Relaxed crystal structures

Ac3Pt5 (P-62m), relaxed in r2SCAN:
{"group": "P-62m", "cell": {"a": 7.253, "c": 4.252}, "sites": [["Ac", "3f", 0.3575, 0, 0], ["Pt", "2d", "1/3", "2/3", 0.5], ["Pt", "3g", 0.7765, 0, 0.5]]}

Ba2Pt (R-3m), relaxed in r2SCAN:
{"group": "R-3m", "cell": {"a": 4.59, "c": 22.681}, "sites": [["Pt", "3a", 0, 0, 0], ["Ba", "6c", 0, 0, 0.2595]]}

BaPt (P63/mmc), relaxed in r2SCAN:
{"group": "P6_3/mmc", "cell": {"a": 5.082, "c": 5.452}, "sites": [["Pt", "2a", 0, 0, 0], ["Ba", "2c", "1/3", "2/3", 0.25]]}

Ra2Pt (R-3m), relaxed in r2SCAN:
{"group": "R-3m", "cell": {"a": 4.704, "c": 23.165}, "sites": [["Pt", "3a", 0, 0, 0], ["Ra", "6c", 0, 0, 0.2591]]}

Ra3Pt2 (R-3m), relaxed in r2SCAN:
{"group": "R-3m", "cell": {"a": 4.675, "c": 34.896}, "sites": [["Ra", "3a", 0, 0, 0], ["Pt", "6c", 0, 0, 0.3892], ["Ra", "6c", 0, 0, 0.2306]]}

Ra2Pt (P-3m1), relaxed in r2SCAN:
{"group": "P-3m1", "cell": {"a": 4.695, "c": 7.788}, "sites": [["Pt", "1a", 0, 0, 0], ["Ra", "2d", "1/3", "2/3", 0.2216]]}

NaRa2Pt2 (R-3m), relaxed in r2SCAN:
{"group": "R-3m", "cell": {"a": 4.831, "c": 28.787}, "sites": [["Na", "3a", 0, 0, 0], ["Pt", "6c", 0, 0, 0.3612], ["Ra", "6c", 0, 0, 0.2493]]}

Ra2Pt (Fd-3m), relaxed in r2SCAN:
{"group": "Fd-3m", "origin": 2, "cell": {"a": 13.284}, "sites": [["Pt", "16c", 0, 0, 0], ["Ra", "32e", 0.2415, 0.2415, 0.2415]]}

Ra2Pt (P63mc), relaxed in r2SCAN:
{"group": "P6_3mc", "cell": {"a": 4.701, "c": 15.48}, "sites": [["Pt", "2b", "1/3", "2/3", 0], ["Ra", "2a", 0, 0, 0.111], ["Ra", "2b", "1/3", "2/3", 0.3887]]}
